Relaxed structures from a DFT study of these cases:
- Si on In's site with added H near the interface of amorphous HfO2 on amorphous In2O3
- Si on In's site near the interface of amorphous HfO2 on amorphous In2O3

They can include metastable forms and reference structures, such as a clean host or a free molecule. Learned potentials proposed many of the starting structures, and made any amorphous part.

A periodic cell (HHf40In51O158Si, charge +4), relaxed in r2SCAN:
251
Lattice="11 0 0 0 11 0 0 0 26.2338" pbc="T T T"
O 10.89 9.519 0.012
Hf 5.39 5.473 0.168
O 9.524 7.22 0.316
Hf 7.737 8.22 0.279
O 5.835 9.494 0.272
O 10.936 4.584 0.412
O 1.103 0.867 0.53
In 9.803 0.239 0.622
O 3.786 6.516 0.601
O 7.721 0.907 0.736
In 1.699 5.744 0.739
O 2.728 3.72 0.967
O 2.789 9.722 1.123
In 0.772 2.902 1.317
In 5.757 0.375 1.412
In 4.328 8.359 1.407
O 3.82 1.318 1.595
O 8.683 9.466 1.719
O 9.927 2 1.848
O 6.653 7.495 1.926
In 10.664 8.439 1.941
In 7.96 2.859 1.988
O 5.598 4.71 1.984
O 1.418 7.369 2.167
In 2.161 0.207 2.442
O 6.137 2.084 2.659
In 4.248 3.132 2.658
O 1.031 4.859 2.852
O 8.289 4.667 3.078
O 0.213 10.285 3.095
O 1.389 2.02 3.236
O 5.678 10.219 3.282
In 6.572 5.926 3.385
O 4.238 7.576 3.385
In 7.448 9.031 3.377
In 10.16 5.428 3.589
O 9.819 7.535 3.724
In 2.402 6.52 3.773
In 10.353 1.447 3.859
O 8.313 1.905 4.088
O 3.548 4.543 4.138
O 2.711 10.615 4.489
In 6.402 0.926 4.577
O 4.396 1.998 4.642
In 1.623 3.656 4.577
O 10.464 3.505 4.751
O 7.039 7.482 4.754
In 4.251 9.101 4.833
In 0.835 9.667 5.033
O 7.87 10.257 5.071
O 6.447 4.875 5.29
O 2.263 8.114 5.317
In 8.319 3.586 5.399
O 1.325 5.641 5.507
O 10.771 0.55 5.681
O 9.185 5.576 5.691
In 8.95 7.631 5.715
In 4.812 3.673 5.803
In 3.265 0.91 6.112
O 6.78 2.32 6.246
O 5.121 10.703 6.178
O 1.943 2.642 6.388
O 10.398 8.969 6.487
O 4.682 7.934 6.633
In 9.049 10.683 6.669
In 6.142 6.369 6.782
In 10.809 4.985 6.885
In 2.673 6.715 6.925
O 4.271 5.223 7.171
In 0.402 1.714 7.447
O 9.734 3.187 7.418
O 7.47 8.005 7.413
O 4.266 2.322 7.543
O 1.956 10.944 7.579
In 5.808 9.414 7.748
In 6.105 1.465 8.017
O 1.591 5.041 8.088
O 10.289 6.59 8.167
O 10.263 0.209 8.334
O 7.492 10.817 8.277
In 3.024 3.674 8.502
O 7.28 5.418 8.519
In 0.521 9.269 8.474
O 1.953 7.727 8.611
In 8.517 7.155 9.038
H 4.076 7.831 9.022
O 4.804 10.957 9.079
O 1.506 2.285 9.339
In 8.738 3.607 9.257
O 5.012 7.921 9.31
In 2.642 0.472 9.537
O 6.84 2.713 9.46
O 9.719 8.946 9.618
In 0.79 6.093 9.675
In 8.95 10.977 9.94
In 6.049 4.626 10.04
O 4.054 4.427 10.137
O 10.341 4.562 10.103
O 1.383 10.043 10.352
O 9.384 1.94 10.645
O 8.025 7.357 11.02
Si 5.008 7.824 10.999
In 5.289 0.255 11.087
In 0.321 2.951 11.081
O 3.438 7.489 11.305
O 3.488 1.141 11.37
O 7.602 4.402 11.438
O 0.511 7.177 11.421
O 1.62 4.742 11.506
O 5.623 6.384 11.498
O 5.635 9.212 11.522
In 9.741 8.296 11.72
In 1.888 8.756 11.872
O 8.982 10.26 11.949
In 3.571 5.362 11.996
O 6.865 0.902 12.122
In 8.188 2.64 12.38
In 7.554 6.127 12.646
O 0.89 1.594 12.732
O 10.173 3.705 12.887
In 0.115 5.548 12.883
In 2.961 2.267 13.096
O 4.442 3.729 13.079
O 0.235 9.089 13.246
In 7.315 10.246 13.324
O 9.442 6.903 13.373
In 10.412 10.969 13.372
O 3.149 9.174 13.494
O 6.137 8.502 13.833
O 9.201 1.545 13.959
O 3.711 6.198 14.011
O 7.096 3.203 14.154
O 1.613 3.87 14.17
O 6.603 5.86 14.465
O 3.692 0.982 14.575
Hf 0.077 2.655 14.569
O 8.88 9.429 14.635
O 0.694 6.353 14.746
Hf 4.238 8.062 14.738
Hf 5.421 4.141 14.823
In 2.22 10.479 14.862
O 6.911 0.293 15.131
O 0.482 0.566 15.15
Hf 10.428 7.981 15.138
O 6.3 8.42 15.324
Hf 2.369 5.426 15.498
Hf 7.957 2.121 15.66
O 9.614 3.559 15.654
O 1.203 8.825 15.706
O 3.583 3.814 15.881
O 3.848 9.686 16.107
Hf 4.927 0.621 16.234
O 9.133 6.396 16.168
O 5.896 2.531 16.293
O 3.338 7.12 16.333
Hf 7.149 6.689 16.365
Hf 8.112 10.013 16.529
O 9.198 0.736 16.607
O 0.896 2.504 16.578
O 5.714 5.248 16.661
O 9.858 8.927 16.936
Hf 9.367 4.674 17.313
Hf 0.13 0.85 17.432
O 1.768 5.034 17.369
Hf 2.292 8.516 17.423
O 8.036 3.152 17.523
O 7.211 8.348 17.459
O 6.301 10.808 17.483
O 3.575 1.1 17.586
Hf 2.576 3.104 17.662
Hf 6.26 3.943 18.05
O 1.358 10.321 17.955
O 0.758 7.416 18.124
O 7.639 5.592 18.21
O 4.415 3.368 18.542
O 10.62 4.441 18.779
O 8.52 10.145 18.781
O 1.487 1.662 18.941
O 10.054 1.542 19.027
Hf 10.159 8.589 18.982
Hf 6.524 9.639 19.106
O 3.182 9.016 19.216
Hf 2.91 0.12 19.425
Hf 1.247 5.786 19.378
O 5.805 7.838 19.516
O 2.139 3.863 19.622
O 3.174 6.246 19.607
O 8.967 7.287 19.811
O 4.958 10.732 19.875
Hf 0.219 2.916 20.148
O 6.117 4.476 20.083
Hf 7.111 6.405 20.275
Hf 8.929 0.532 20.411
O 10.529 9.973 20.366
Hf 4.094 3.632 20.517
O 7.203 1.773 20.556
O 0.424 7.486 20.6
Hf 4.023 7.625 20.613
O 3.642 1.67 20.791
O 7.191 10.208 21.018
O 0.308 4.924 21.162
O 1.961 10.694 21.225
O 9.571 2.452 21.322
O 8.459 5.119 21.253
Hf 5.637 0.749 21.532
O 5.465 6.614 21.636
Hf 7.48 3.456 21.808
Hf 0.861 9.095 21.833
O 3.201 4.697 21.946
Hf 9.873 6.535 21.871
O 1.085 2.449 21.977
O 7.813 7.547 21.998
O 5.385 2.833 22.118
O 2.735 7.979 22.119
O 9.267 0.122 22.369
O 9.998 8.521 22.679
O 4.26 10.877 22.706
Hf 2.493 1.052 22.815
Hf 8.025 9.544 22.893
Hf 1.312 4.432 23.011
O 6.509 4.745 23.208
O 0.531 6.416 23.241
Hf 10.229 1.743 23.272
O 6.765 0.288 23.474
O 8.219 2.738 23.485
Hf 6.609 6.743 23.495
Hf 4.453 4.375 23.558
O 6.172 8.779 23.654
O 0.813 0.525 23.763
O 2.993 2.808 23.791
O 9.056 6.284 23.92
O 1.164 8.976 23.89
O 10.753 3.621 23.99
Hf 2.645 7.279 24.114
O 4.675 6.344 24.194
O 2.528 5.217 24.43
Hf 5.041 10.282 24.527
Hf 10.452 7.865 24.738
O 3.149 0.42 24.831
O 8.574 9.034 24.821
O 9.356 1.092 25.003
O 3.543 8.893 24.966
Hf 7.426 1.759 25.084
In 9.389 4.694 25.28
O 4.976 3.798 25.446
O 5.494 1.091 25.568
O 6.869 6.589 25.604
O 1.25 7.293 25.637
Hf 1.79 10.114 25.573
In 3.534 2.222 25.862
O 7.854 3.554 26.143

A periodic cell (HHf40In51O158Si, charge +4), relaxed in r2SCAN:
251
Lattice="11 0 0 0 11 0 0 0 26.2338" pbc="T T T"
O 10.904 9.515 0.023
Hf 5.371 5.485 0.163
O 9.527 7.22 0.327
Hf 7.743 8.221 0.289
O 5.838 9.503 0.274
O 1.123 0.864 0.53
O 10.937 4.592 0.46
In 9.809 0.236 0.624
O 3.779 6.541 0.603
O 7.729 0.902 0.737
In 1.703 5.763 0.798
O 2.736 3.733 0.974
O 2.814 9.735 1.13
In 0.792 2.889 1.31
In 5.758 0.382 1.408
In 4.345 8.364 1.45
O 3.827 1.332 1.601
O 8.691 9.468 1.727
O 9.948 1.992 1.846
O 6.629 7.528 1.93
In 7.984 2.87 1.982
O 5.587 4.733 1.984
In 10.678 8.46 1.964
O 1.443 7.41 2.196
In 2.179 0.214 2.458
O 6.147 2.101 2.634
In 4.257 3.144 2.673
O 1.065 4.909 2.891
O 8.289 4.699 3.051
O 0.235 10.306 3.12
O 1.41 2.04 3.24
O 5.662 10.239 3.306
In 6.567 5.95 3.381
O 4.243 7.594 3.431
In 7.45 9.062 3.389
In 10.162 5.437 3.561
O 9.84 7.544 3.728
In 2.395 6.565 3.837
In 10.369 1.458 3.872
O 8.334 1.967 4.052
O 3.57 4.556 4.165
In 6.428 0.981 4.546
O 2.735 10.648 4.519
In 1.642 3.674 4.595
O 4.433 2.02 4.658
O 7.061 7.503 4.743
O 10.492 3.512 4.754
In 4.267 9.142 4.872
O 7.882 10.355 5.016
In 0.848 9.696 5.07
O 6.452 4.925 5.301
In 8.342 3.622 5.393
O 2.265 8.152 5.362
O 1.403 5.649 5.58
O 10.766 0.563 5.706
O 9.237 5.569 5.651
In 8.981 7.61 5.726
In 4.817 3.736 5.821
In 3.273 0.946 6.14
O 6.834 2.358 6.22
O 5.142 10.755 6.321
O 1.928 2.656 6.414
O 10.386 8.985 6.495
O 4.668 7.987 6.648
In 9.024 10.668 6.669
In 6.147 6.456 6.762
In 10.845 4.98 6.883
In 2.726 6.792 7.024
O 4.332 5.275 7.287
O 7.516 8.039 7.349
In 0.41 1.702 7.49
O 4.294 2.4 7.488
O 9.754 3.205 7.467
O 1.98 10.965 7.627
In 6.098 1.402 7.881
In 5.736 9.41 7.931
O 1.622 5.048 8.153
O 10.168 6.507 8.181
O 7.495 10.801 8.272
O 10.237 0.211 8.353
In 3.012 3.642 8.527
O 7.372 5.389 8.465
In 0.493 9.363 8.5
O 1.755 7.741 8.592
In 8.442 7.243 9.047
O 4.863 0.214 9.253
In 8.74 3.655 9.293
O 5.503 7.844 9.31
O 1.53 2.239 9.361
O 6.717 2.696 9.449
In 2.738 0.422 9.626
In 0.698 6.123 9.647
O 9.695 8.963 9.667
In 8.885 0.003 9.946
In 6.05 4.797 9.903
O 10.353 4.555 10.21
O 4.226 3.948 10.257
O 1.408 10.046 10.392
O 9.363 1.97 10.62
Si 4.951 7.712 10.802
In 5.318 1.759 10.851
O 3.369 7.337 11.049
In 0.355 2.897 11.084
O 7.962 7.377 11.052
O 7.56 4.403 11.386
O 0.445 7.139 11.431
O 3.443 1.279 11.455
O 1.66 4.679 11.533
O 5.537 6.289 11.461
O 5.285 9.135 11.591
In 9.687 8.31 11.755
In 1.89 8.642 11.8
In 3.601 5.257 11.978
O 8.873 10.284 11.958
O 6.822 1.118 12.061
H 4.584 9.344 12.243
In 8.259 2.713 12.418
In 7.512 6.114 12.643
O 0.815 1.551 12.767
In 0.099 5.521 12.848
O 10.172 3.688 12.922
O 4.487 3.63 13.085
In 2.877 2.271 13.202
O 0.257 9.08 13.215
In 7.161 10.412 13.21
O 9.41 6.881 13.378
O 3.217 9.046 13.413
In 10.321 10.905 13.446
O 6.154 8.588 13.824
O 9.172 1.542 13.989
O 3.688 6.134 13.987
O 7.152 3.311 14.205
O 1.598 3.817 14.194
O 6.484 5.947 14.444
O 3.632 0.909 14.586
Hf 0.052 2.601 14.594
O 8.905 9.451 14.595
O 0.672 6.309 14.725
Hf 4.295 7.971 14.745
Hf 5.407 4.138 14.835
In 2.195 10.371 14.763
O 6.878 0.31 15.088
Hf 10.404 7.944 15.123
O 0.48 0.506 15.168
O 6.362 8.478 15.305
Hf 2.342 5.396 15.492
Hf 7.936 2.117 15.678
O 9.614 3.526 15.693
O 1.198 8.766 15.682
O 3.572 3.785 15.872
O 3.839 9.62 16.05
Hf 4.897 0.587 16.219
O 9.113 6.36 16.151
O 5.873 2.51 16.278
O 3.347 7.071 16.323
Hf 7.145 6.682 16.362
Hf 8.096 9.981 16.473
O 9.176 0.708 16.599
O 0.895 2.46 16.581
O 5.713 5.236 16.66
O 9.833 8.883 16.915
Hf 9.351 4.654 17.331
Hf 0.122 0.807 17.427
O 1.758 5.001 17.365
O 7.196 8.33 17.448
Hf 2.295 8.491 17.406
O 6.289 10.774 17.444
O 8.016 3.131 17.546
O 3.568 1.059 17.588
Hf 2.566 3.072 17.664
O 1.334 10.271 17.96
Hf 6.247 3.932 18.057
O 0.763 7.392 18.116
O 7.628 5.583 18.209
O 4.408 3.337 18.538
O 10.615 4.422 18.784
O 8.521 10.125 18.766
O 1.486 1.627 18.941
O 10.052 1.522 19.02
Hf 10.161 8.575 18.973
Hf 6.529 9.629 19.09
O 3.195 8.994 19.195
Hf 2.91 0.092 19.43
Hf 1.247 5.767 19.379
O 5.811 7.83 19.519
O 2.136 3.838 19.618
O 3.174 6.228 19.605
O 8.965 7.277 19.803
O 4.964 10.719 19.868
Hf 0.219 2.893 20.146
O 6.107 4.466 20.081
Hf 7.11 6.397 20.284
Hf 8.931 0.511 20.406
O 10.525 9.954 20.365
Hf 4.093 3.606 20.518
O 7.206 1.758 20.553
O 0.423 7.469 20.597
Hf 4.024 7.609 20.613
O 3.639 1.646 20.793
O 7.196 10.191 21.012
O 0.312 4.907 21.161
O 8.462 5.103 21.247
O 1.963 10.669 21.228
O 9.575 2.435 21.319
Hf 5.643 0.729 21.532
O 5.465 6.607 21.641
Hf 7.483 3.44 21.806
Hf 0.861 9.074 21.839
O 3.205 4.678 21.937
Hf 9.876 6.52 21.875
O 1.085 2.432 21.977
O 7.819 7.529 22.002
O 5.388 2.815 22.114
O 2.735 7.96 22.12
O 9.272 0.108 22.368
O 10 8.506 22.683
O 4.264 10.861 22.705
Hf 2.5 1.038 22.817
Hf 8.029 9.533 22.895
Hf 1.317 4.418 23.01
O 6.513 4.736 23.199
O 0.529 6.4 23.242
Hf 10.236 1.73 23.271
O 6.77 0.275 23.47
O 8.226 2.723 23.479
Hf 6.619 6.731 23.508
Hf 4.456 4.368 23.555
O 6.179 8.766 23.658
O 0.821 0.51 23.764
O 2.997 2.798 23.79
O 9.057 6.272 23.929
O 1.165 8.96 23.9
O 10.767 3.605 24.007
Hf 2.647 7.269 24.127
O 4.686 6.335 24.206
O 2.543 5.208 24.412
Hf 5.048 10.273 24.532
Hf 10.455 7.858 24.748
O 3.16 0.418 24.833
O 8.579 9.028 24.825
O 9.364 1.077 25
O 3.545 8.891 24.963
Hf 7.435 1.752 25.085
In 9.413 4.693 25.297
O 4.98 3.798 25.445
O 5.501 1.093 25.563
O 6.872 6.586 25.618
O 1.248 7.267 25.645
Hf 1.804 10.113 25.58
In 3.543 2.224 25.866
O 7.877 3.543 26.137

A periodic cell (HHf40In51O158Si, charge +4), relaxed in r2SCAN:
251
Lattice="11 0 0 0 11 0 0 0 26.2338" pbc="T T T"
O 10.887 9.517 0.019
Hf 5.398 5.495 0.188
O 9.514 7.215 0.316
Hf 7.724 8.213 0.267
O 5.832 9.51 0.266
O 1.093 0.862 0.536
O 10.923 4.591 0.463
In 9.798 0.236 0.627
O 3.783 6.525 0.596
O 7.718 0.902 0.744
In 1.705 5.747 0.752
O 2.712 3.724 0.972
O 2.8 9.736 1.124
In 0.769 2.887 1.315
In 5.742 0.387 1.406
In 4.326 8.36 1.428
O 3.807 1.329 1.6
O 8.668 9.437 1.724
O 9.917 1.998 1.855
O 6.571 7.475 1.87
In 10.666 8.435 1.94
In 7.953 2.872 2.001
O 5.581 4.705 1.997
O 1.442 7.398 2.151
In 2.155 0.204 2.454
O 6.129 2.085 2.661
In 4.237 3.131 2.672
O 1.066 4.902 2.891
O 8.28 4.706 3.041
O 0.201 10.291 3.1
O 1.387 2.026 3.241
In 7.391 9.058 3.342
O 5.631 10.23 3.277
In 6.547 5.925 3.392
O 4.213 7.576 3.41
In 10.154 5.41 3.576
O 9.913 7.525 3.749
In 2.369 6.54 3.789
In 10.339 1.454 3.864
O 8.3 1.951 4.102
O 3.568 4.518 4.175
O 2.686 10.609 4.507
In 6.398 0.936 4.578
In 1.626 3.655 4.596
O 4.404 1.962 4.668
O 10.467 3.507 4.725
O 7.049 7.503 4.674
In 4.235 9.091 4.864
In 0.808 9.663 5.041
O 7.856 10.297 5.026
O 6.474 4.887 5.33
O 2.241 8.113 5.363
In 8.341 3.59 5.455
O 1.376 5.625 5.564
O 10.723 0.552 5.69
O 9.217 5.587 5.697
In 8.935 7.638 5.665
In 4.849 3.642 5.817
In 3.246 0.892 6.132
O 5.081 10.636 6.236
O 6.776 2.3 6.282
O 1.927 2.645 6.414
O 10.379 8.982 6.511
O 4.667 7.851 6.628
In 8.983 10.68 6.671
In 10.824 5.059 6.928
In 6.156 6.334 6.879
In 2.77 6.674 6.913
O 4.301 5.151 7.22
O 7.536 7.982 7.305
In 0.363 1.724 7.439
O 9.734 3.237 7.4
O 4.234 2.28 7.562
O 1.888 10.944 7.589
In 5.752 9.337 7.833
In 6.063 1.424 8.047
O 1.632 5.125 8.144
O 10.173 0.261 8.345
O 10.288 6.609 8.276
O 7.44 10.784 8.292
In 3.015 3.669 8.507
O 7.324 5.38 8.543
In 0.407 9.369 8.475
O 1.916 7.791 8.57
In 8.431 7.214 9.045
O 4.74 10.942 9.13
In 8.701 3.585 9.237
H 2.612 8.017 9.218
O 1.477 2.293 9.34
O 5.634 7.841 9.294
In 2.624 0.492 9.54
O 6.809 2.711 9.459
O 9.664 8.976 9.638
In 0.705 5.985 9.768
In 8.854 10.984 9.971
O 10.312 4.469 10.118
In 6.045 4.644 10.064
O 4.052 4.404 10.15
O 1.403 10 10.315
O 9.349 1.924 10.661
Si 5.139 7.854 10.832
O 3.487 7.623 10.936
In 5.224 0.235 11.146
In 0.296 2.894 11.111
O 8.077 7.31 11.063
O 3.447 1.178 11.391
O 0.556 7.176 11.443
O 7.568 4.399 11.479
O 1.612 4.738 11.519
O 5.576 6.408 11.553
O 5.639 9.226 11.578
In 9.769 8.286 11.736
In 3.58 5.437 11.945
In 1.949 8.746 11.865
O 8.978 10.24 11.968
O 6.866 0.89 12.088
In 8.176 2.632 12.388
In 7.529 6.129 12.68
O 0.884 1.578 12.761
O 10.167 3.693 12.902
In 0.127 5.526 12.939
In 2.955 2.324 13.11
O 4.419 3.81 13.111
O 0.27 9.085 13.239
In 7.292 10.226 13.299
O 9.456 6.892 13.399
O 3.197 9.226 13.448
In 10.379 10.932 13.422
O 3.522 6.338 13.898
O 6.161 8.482 13.863
O 9.2 1.54 13.972
O 7.105 3.185 14.171
O 1.597 3.878 14.178
O 6.524 5.865 14.481
O 3.691 1.01 14.572
Hf 0.071 2.638 14.581
O 8.896 9.431 14.628
Hf 4.247 8.073 14.703
Hf 5.437 4.098 14.848
O 0.647 6.313 14.824
In 2.22 10.488 14.828
O 6.91 0.273 15.119
O 0.478 0.55 15.172
Hf 10.429 7.968 15.151
O 6.325 8.418 15.352
Hf 2.373 5.439 15.496
Hf 7.963 2.094 15.677
O 9.609 3.542 15.666
O 1.226 8.812 15.684
O 3.583 3.823 15.875
O 3.844 9.687 16.071
Hf 4.923 0.605 16.229
O 9.094 6.378 16.172
O 5.902 2.501 16.31
O 3.387 7.112 16.319
Hf 7.122 6.674 16.393
Hf 8.104 9.987 16.523
O 9.197 0.709 16.614
O 0.902 2.499 16.581
O 5.722 5.201 16.686
O 9.857 8.904 16.936
Hf 9.36 4.665 17.318
Hf 0.137 0.841 17.438
O 1.786 5.038 17.372
Hf 2.308 8.51 17.405
O 8.045 3.131 17.539
O 7.217 8.333 17.483
O 6.298 10.789 17.476
O 3.574 1.088 17.583
Hf 2.579 3.105 17.664
O 1.358 10.306 17.954
Hf 6.271 3.911 18.081
O 0.773 7.417 18.116
O 7.635 5.574 18.235
O 4.416 3.349 18.552
O 10.627 4.44 18.773
O 8.524 10.139 18.783
O 1.492 1.657 18.943
O 10.058 1.54 19.029
Hf 10.168 8.585 18.986
Hf 6.529 9.639 19.112
O 3.198 9.013 19.199
Hf 2.914 0.115 19.427
Hf 1.251 5.787 19.376
O 5.809 7.84 19.526
O 2.14 3.861 19.623
O 3.178 6.243 19.611
O 8.976 7.28 19.816
O 4.961 10.735 19.88
O 6.112 4.469 20.1
Hf 0.221 2.916 20.15
Hf 7.114 6.402 20.278
Hf 8.932 0.531 20.415
O 10.531 9.973 20.369
Hf 4.091 3.628 20.527
O 7.203 1.776 20.555
O 0.43 7.489 20.594
Hf 4.023 7.627 20.614
O 3.639 1.667 20.799
O 7.194 10.211 21.022
O 0.306 4.923 21.16
O 1.964 10.69 21.226
O 9.573 2.453 21.325
O 8.457 5.117 21.26
Hf 5.639 0.749 21.541
O 5.462 6.61 21.634
Hf 7.477 3.456 21.816
Hf 0.863 9.094 21.838
Hf 9.876 6.534 21.87
O 1.084 2.452 21.982
O 3.2 4.697 21.953
O 7.812 7.548 21.999
O 5.383 2.827 22.127
O 2.738 7.985 22.12
O 9.27 0.124 22.374
O 9.998 8.52 22.678
O 4.259 10.879 22.711
Hf 2.495 1.054 22.818
Hf 8.026 9.546 22.896
Hf 1.312 4.435 23.015
O 6.505 4.745 23.211
O 0.547 6.423 23.229
Hf 10.231 1.749 23.278
O 6.766 0.289 23.479
O 8.222 2.737 23.49
Hf 6.597 6.745 23.486
Hf 4.451 4.381 23.571
O 6.171 8.782 23.657
O 0.815 0.527 23.767
O 2.995 2.81 23.797
O 9.078 6.282 23.92
O 1.16 8.978 23.896
O 10.76 3.625 24.01
Hf 2.641 7.28 24.117
O 4.667 6.356 24.189
O 2.526 5.216 24.435
Hf 5.039 10.285 24.535
Hf 10.45 7.866 24.738
O 3.149 0.427 24.839
O 8.573 9.036 24.822
O 9.359 1.091 25.009
O 3.536 8.899 24.965
Hf 7.43 1.762 25.092
In 9.395 4.707 25.303
O 4.971 3.822 25.464
O 5.491 1.11 25.567
O 6.882 6.578 25.582
O 1.239 7.281 25.635
Hf 1.79 10.12 25.576
In 3.537 2.235 25.866
O 7.859 3.553 26.15

A periodic cell (HHf40In51O158Si, charge +4), relaxed in r2SCAN:
251
Lattice="11 0 0 0 11 0 0 0 26.2338" pbc="T T T"
O 10.888 9.521 0.017
Hf 5.422 5.515 0.206
O 9.515 7.218 0.312
Hf 7.72 8.215 0.261
O 5.837 9.521 0.254
O 10.923 4.598 0.449
O 1.083 0.866 0.54
In 9.808 0.246 0.638
O 3.791 6.533 0.573
O 7.72 0.907 0.745
In 1.714 5.746 0.743
O 2.708 3.728 0.97
O 2.802 9.736 1.127
In 0.763 2.901 1.327
In 5.734 0.393 1.398
In 4.332 8.359 1.433
O 3.798 1.333 1.592
O 8.663 9.434 1.713
O 6.535 7.448 1.822
O 9.911 2.013 1.867
In 10.674 8.421 1.931
In 7.941 2.877 2.003
O 5.575 4.703 2.006
O 1.454 7.38 2.149
In 2.147 0.206 2.455
O 6.119 2.081 2.659
In 4.23 3.13 2.67
O 1.037 4.873 2.879
O 8.232 4.694 3.098
O 0.187 10.289 3.079
O 1.374 2.022 3.246
In 7.395 9.099 3.33
O 5.607 10.224 3.255
In 6.476 5.96 3.414
O 4.229 7.544 3.411
In 10.135 5.404 3.56
O 9.922 7.513 3.736
In 2.364 6.528 3.803
In 10.328 1.468 3.882
O 8.288 1.96 4.094
O 3.556 4.523 4.159
O 2.672 10.615 4.501
In 6.373 0.949 4.581
In 1.627 3.652 4.593
O 7.056 7.548 4.63
O 4.39 1.981 4.667
O 10.465 3.511 4.769
In 4.211 9.09 4.843
In 0.776 9.646 5.019
O 7.832 10.343 5.012
O 2.213 8.124 5.325
In 8.272 3.627 5.398
O 6.408 4.951 5.367
O 1.376 5.628 5.55
O 10.721 0.535 5.691
O 9.183 5.564 5.665
In 8.908 7.606 5.65
In 4.806 3.666 5.83
In 3.244 0.888 6.132
O 5.078 10.652 6.221
O 6.749 2.339 6.271
O 1.926 2.623 6.403
O 10.321 8.962 6.479
O 4.612 7.874 6.603
In 8.975 10.659 6.661
In 10.812 4.976 6.852
In 6.047 6.339 6.975
In 2.67 6.756 6.986
O 4.225 5.167 7.247
O 7.461 7.991 7.286
O 9.748 3.189 7.443
In 0.372 1.695 7.451
O 4.243 2.282 7.571
O 1.909 10.948 7.607
In 5.685 9.336 7.823
In 6.08 1.435 8.044
O 1.553 5.022 8.122
O 10.167 6.487 8.191
O 10.201 0.193 8.338
O 7.441 10.78 8.299
In 2.998 3.661 8.507
In 0.452 9.324 8.461
O 7.299 5.401 8.605
O 1.741 7.726 8.571
In 8.429 7.221 8.961
O 4.75 10.919 9.129
In 8.752 3.655 9.25
O 5.502 7.718 9.204
O 1.479 2.267 9.357
O 6.879 2.698 9.459
In 2.615 0.462 9.567
O 9.643 8.908 9.634
In 0.711 6.105 9.65
In 8.884 0.013 9.945
In 6.033 4.56 10.084
O 4.048 4.292 10.185
O 10.297 4.596 10.222
O 1.31 10.052 10.382
O 9.385 1.95 10.661
Si 5.037 7.718 10.751
O 3.448 7.472 11.045
In 5.253 0.12 11.147
In 0.324 2.951 11.085
O 7.91 7.507 11.069
H 7.246 8.235 11.118
O 3.477 1.06 11.428
O 0.538 7.16 11.434
O 5.694 9.072 11.423
O 7.606 4.429 11.483
O 1.618 4.71 11.534
O 5.593 6.324 11.496
In 9.826 8.326 11.726
In 1.961 8.719 11.808
O 9.012 10.256 11.942
In 3.561 5.372 11.96
O 6.868 0.871 12.082
In 8.209 2.646 12.39
O 0.907 1.602 12.73
In 7.486 6.1 12.719
O 10.171 3.68 12.925
In 0.1 5.524 12.869
In 2.983 2.282 13.093
O 4.444 3.762 13.115
O 0.28 9.087 13.237
O 9.398 6.893 13.285
In 10.491 10.992 13.318
O 3.208 9.18 13.427
In 7.405 10.327 13.382
O 6.196 8.555 13.813
O 3.569 6.285 13.916
O 9.195 1.5 13.955
O 7.135 3.237 14.177
O 1.621 3.859 14.188
O 6.453 5.918 14.487
O 3.713 0.993 14.575
Hf 0.096 2.643 14.582
O 8.922 9.437 14.648
Hf 4.285 8.046 14.681
O 0.632 6.326 14.755
In 2.25 10.461 14.814
Hf 5.421 4.104 14.865
O 0.517 0.556 15.137
Hf 10.442 8 15.143
O 6.931 0.312 15.164
O 6.351 8.464 15.309
Hf 2.353 5.444 15.474
Hf 7.981 2.123 15.68
O 9.633 3.547 15.667
O 1.226 8.816 15.689
O 3.588 3.841 15.884
O 9.087 6.391 16.128
O 3.869 9.676 16.06
Hf 4.933 0.605 16.241
O 5.912 2.519 16.307
O 3.385 7.118 16.296
Hf 7.124 6.701 16.391
O 9.226 0.734 16.614
O 0.919 2.498 16.582
Hf 8.133 10.009 16.55
O 5.732 5.219 16.693
O 9.872 8.904 16.943
Hf 9.373 4.687 17.308
Hf 0.158 0.849 17.441
O 1.774 5.047 17.356
Hf 2.331 8.514 17.404
O 8.06 3.153 17.536
O 7.211 8.354 17.471
O 6.311 10.806 17.493
O 3.587 1.096 17.586
Hf 2.588 3.121 17.664
O 1.374 10.31 17.953
Hf 6.283 3.927 18.082
O 0.79 7.427 18.112
O 7.653 5.597 18.224
O 4.428 3.361 18.55
O 10.629 4.452 18.768
O 8.539 10.148 18.78
O 1.507 1.667 18.946
O 10.075 1.546 19.03
Hf 10.192 8.596 18.994
Hf 6.536 9.651 19.123
O 3.217 9.024 19.192
Hf 2.926 0.125 19.432
Hf 1.258 5.798 19.371
O 5.819 7.85 19.519
O 2.15 3.877 19.617
O 3.184 6.26 19.597
O 8.988 7.297 19.81
O 4.971 10.742 19.891
Hf 0.23 2.928 20.15
O 6.127 4.482 20.096
Hf 7.128 6.415 20.275
Hf 8.945 0.545 20.419
O 10.543 9.989 20.374
Hf 4.105 3.638 20.529
O 7.214 1.789 20.556
O 0.442 7.504 20.589
Hf 4.032 7.636 20.61
O 3.65 1.68 20.797
O 7.21 10.226 21.021
O 0.315 4.935 21.154
O 1.976 10.7 21.227
O 9.584 2.463 21.326
O 8.469 5.129 21.255
Hf 5.651 0.763 21.548
O 5.472 6.619 21.619
Hf 7.488 3.469 21.818
Hf 0.875 9.105 21.843
O 3.212 4.71 21.949
Hf 9.888 6.545 21.871
O 1.097 2.465 21.976
O 7.821 7.56 21.994
O 5.395 2.84 22.125
O 2.748 8 22.116
O 9.277 0.137 22.377
O 10.007 8.531 22.676
O 4.266 10.898 22.713
Hf 2.503 1.067 22.82
Hf 8.036 9.557 22.897
Hf 1.324 4.447 23.01
O 6.511 4.759 23.204
O 0.568 6.438 23.216
Hf 10.239 1.76 23.283
O 6.775 0.304 23.478
O 8.231 2.753 23.495
Hf 6.594 6.762 23.475
Hf 4.459 4.397 23.577
O 6.173 8.8 23.642
O 0.821 0.538 23.762
O 3.007 2.822 23.793
O 9.102 6.289 23.911
O 1.166 8.99 23.898
O 10.769 3.638 24.001
Hf 2.647 7.29 24.117
O 4.667 6.378 24.165
O 2.534 5.225 24.435
Hf 5.042 10.295 24.536
Hf 10.456 7.874 24.738
O 3.15 0.44 24.844
O 8.574 9.038 24.817
O 9.369 1.103 25.014
O 3.539 8.913 24.961
Hf 7.438 1.771 25.095
In 9.396 4.713 25.295
O 4.975 3.849 25.472
O 5.495 1.127 25.562
O 6.897 6.58 25.554
O 1.242 7.286 25.633
Hf 1.794 10.129 25.581
In 3.542 2.253 25.864
O 7.859 3.565 26.154
